Relaxed structures from a DFT study of AlH(Me-amd) adsorbed on Al/Co-terminated CoAl(110)

They can include metastable forms and reference structures, such as a clean host or a free molecule. Learned potentials proposed many of the starting structures, and made any amorphous part.

A slab (Al33C4Co32H10N2), relaxed in rev-vdW-DF2 with the first 32 atoms held:
81
Lattice="9.8332 0 0 -3.2777 9.2708 0 0 0 25" pbc="T T F"
Al 0 0 6
Co 2.458 0 6
Al 4.917 0 6
Co 7.375 0 6
Co -0.819 2.318 6
Al 1.639 2.318 6
Co 4.097 2.318 6
Al 6.555 2.318 6
Al -1.639 4.635 6
Co 0.819 4.635 6
Al 3.278 4.635 6
Co 5.736 4.635 6
Co -2.458 6.953 6
Al 0 6.953 6
Co 2.458 6.953 6
Al 4.917 6.953 6
Co 0.819 1.159 8.007
Al 3.278 1.159 8.007
Co 5.736 1.159 8.007
Al 8.194 1.159 8.007
Al 0 3.477 8.007
Co 2.458 3.477 8.007
Al 4.917 3.477 8.007
Co 7.375 3.477 8.007
Co -0.819 5.794 8.007
Al 1.639 5.794 8.007
Co 4.097 5.794 8.007
Al 6.555 5.794 8.007
Al -1.639 8.112 8.007
Co 0.819 8.112 8.007
Al 3.278 8.112 8.007
Co 5.736 8.112 8.007
Al 0.002 0.002 10.026
Al 4.908 0.006 10.016
Co 7.38 0.003 9.989
Al 1.636 2.313 10.025
Co 4.092 2.324 9.997
Al 6.555 2.317 10.011
Co 9.014 2.312 10.001
Al -1.631 4.629 10.016
Co 0.827 4.633 9.997
Al 3.275 4.631 10.034
Co 5.718 4.644 10.005
Co 2.473 6.939 10.006
Co -2.457 6.959 9.989
Al 0 6.953 10.011
Al 4.919 6.956 10.03
Co -0.825 9.269 10.001
Co 5.731 1.185 11.939
Co 7.375 3.449 11.936
Co 2.449 3.463 11.949
Co -0.792 5.798 11.938
Co 0.794 8.103 11.936
Co 0.814 1.151 11.958
Al 6.616 5.769 12.039
Co 5.721 8.09 11.988
Al 3.234 8.16 12.04
Al 3.279 1.147 12.139
Al -0.011 3.473 12.139
Al 4.93 3.477 12.127
Al 1.635 5.807 12.127
Co 4.093 5.788 12.082
Al 8.19 1.132 12.171
Al -1.663 8.099 12.171
H 3.865 5.469 13.568
Al 4.972 7.028 13.955
H 7.566 5.257 15.166
H 2.478 8.941 15.194
N 5.884 6.412 15.546
N 4.1 7.693 15.545
C 7.022 5.664 16.03
C 3.039 8.534 16.047
C 5.021 7.091 16.309
H 6.701 0.118 16.633
H -2.106 6.294 16.6
H 6.721 4.811 16.665
H 2.327 7.974 16.679
C 5.073 7.201 17.799
H 5.386 8.218 18.085
H 5.778 6.484 18.233
H 4.075 7.035 18.229

A slab (Al33C4Co32H10N2), relaxed in rev-vdW-DF2 with the first 32 atoms held:
81
Lattice="9.8332 0 0 -3.2777 9.2708 0 0 0 25" pbc="T T F"
Al 0 0 6
Co 2.458 0 6
Al 4.917 0 6
Co 7.375 0 6
Co -0.819 2.318 6
Al 1.639 2.318 6
Co 4.097 2.318 6
Al 6.555 2.318 6
Al -1.639 4.635 6
Co 0.819 4.635 6
Al 3.278 4.635 6
Co 5.736 4.635 6
Co -2.458 6.953 6
Al 0 6.953 6
Co 2.458 6.953 6
Al 4.917 6.953 6
Co 0.819 1.159 8.007
Al 3.278 1.159 8.007
Co 5.736 1.159 8.007
Al 8.194 1.159 8.007
Al 0 3.477 8.007
Co 2.458 3.477 8.007
Al 4.917 3.477 8.007
Co 7.375 3.477 8.007
Co -0.819 5.794 8.007
Al 1.639 5.794 8.007
Co 4.097 5.794 8.007
Al 6.555 5.794 8.007
Al -1.639 8.112 8.007
Co 0.819 8.112 8.007
Al 3.278 8.112 8.007
Co 5.736 8.112 8.007
Co 2.453 0.007 9.997
Al 4.916 -0.001 10.011
Co -0.811 2.315 9.997
Al 1.636 2.314 10.034
Co 4.079 2.327 10.006
Al 6.564 2.312 10.016
Al -1.639 4.635 10.011
Co 0.834 4.621 10.006
Al 3.28 4.638 10.03
Co 5.737 4.641 9.989
Al -0.009 6.959 10.016
Co 2.463 6.956 9.989
Al 4.918 6.955 10.026
Co 7.369 6.952 10.001
Co 4.098 9.265 10.001
Al 6.552 9.266 10.025
Co 0.81 1.146 11.949
Co 5.736 1.132 11.936
Co 7.402 3.481 11.938
Co -0.845 5.786 11.936
Co 0.814 8.139 11.938
Al 4.977 3.451 12.039
Al 1.595 5.843 12.039
Co 4.082 5.773 11.987
Co 5.731 8.104 11.958
Al 3.291 1.16 12.127
Al 8.183 1.156 12.139
Al -0.004 3.489 12.127
Co 2.455 3.471 12.082
Al -1.638 8.101 12.139
Al 6.532 5.782 12.171
Al 3.273 8.085 12.171
H 2.231 3.152 13.57
Al 3.333 4.713 13.954
H 5.967 2.996 15.185
H 0.809 6.581 15.17
N 4.257 4.119 15.543
N 2.458 5.379 15.546
C 5.411 3.407 16.04
C 1.387 6.218 16.032
C 3.392 4.797 16.307
H 6.1 4.063 16.602
H 1.76 7.102 16.579
H 5.129 2.561 16.692
H 0.691 5.667 16.69
C 3.49 4.908 17.795
H 4.274 5.635 18.061
H 3.774 3.943 18.236
H 2.545 5.246 18.236

A slab (Al33C4Co32H10N2), relaxed in rev-vdW-DF2 with the first 32 atoms held:
81
Lattice="9.8332 0 0 -3.2777 9.2708 0 0 0 25" pbc="T T F"
Al 0 0 6
Co 2.458 0 6
Al 4.917 0 6
Co 7.375 0 6
Co -0.819 2.318 6
Al 1.639 2.318 6
Co 4.097 2.318 6
Al 6.555 2.318 6
Al -1.639 4.635 6
Co 0.819 4.635 6
Al 3.278 4.635 6
Co 5.736 4.635 6
Co -2.458 6.953 6
Al 0 6.953 6
Co 2.458 6.953 6
Al 4.917 6.953 6
Co 0.819 1.159 8.007
Al 3.278 1.159 8.007
Co 5.736 1.159 8.007
Al 8.194 1.159 8.007
Al 0 3.477 8.007
Co 2.458 3.477 8.007
Al 4.917 3.477 8.007
Co 7.375 3.477 8.007
Co -0.819 5.794 8.007
Al 1.639 5.794 8.007
Co 4.097 5.794 8.007
Al 6.555 5.794 8.007
Al -1.639 8.112 8.007
Co 0.819 8.112 8.007
Al 3.278 8.112 8.007
Co 5.736 8.112 8.007
Al 0.003 0.004 10.035
Co 2.45 0.003 9.997
Al 4.908 0.006 10.016
Co -0.814 2.311 9.997
Al 1.642 2.322 10.025
Co 4.097 2.324 10
Al 6.556 2.318 10.011
Al -1.63 4.63 10.016
Co 0.825 4.637 10
Al 3.276 4.633 10.025
Co 5.731 4.633 9.989
Co 2.457 6.947 9.989
Al 0 6.954 10.011
Al 4.915 6.95 10.03
Co 7.36 6.968 10.006
Co 4.116 9.262 10.006
Co 0.829 1.172 11.95
Co 5.736 1.186 11.936
Co 7.38 3.45 11.938
Co -0.794 5.803 11.936
Co 0.793 8.108 11.939
Co 2.464 3.484 11.958
Al 6.6 5.745 12.038
Co 4.112 5.815 11.986
Al 3.217 8.137 12.039
Al 3.289 1.162 12.139
Al 8.181 1.158 12.127
Al -0.001 3.488 12.139
Al -1.635 8.099 12.128
Co 5.739 8.116 12.085
Al 4.921 3.503 12.171
Al 1.662 5.807 12.171
H 5.957 8.435 13.573
Al 4.864 6.87 13.954
H 7.414 5.021 15.184
H 2.221 8.559 15.172
N 5.736 6.192 15.539
N 3.922 7.431 15.548
C 6.802 5.353 16.034
C 2.743 8.114 16.031
C 4.783 6.739 16.304
H 6.422 4.449 16.544
H 2.035 7.429 16.53
H 7.464 5.893 16.735
H 2.993 8.932 16.73
C 4.7 6.562 17.786
H 4.541 5.499 18.025
H 3.883 7.148 18.221
H 5.649 6.859 18.256
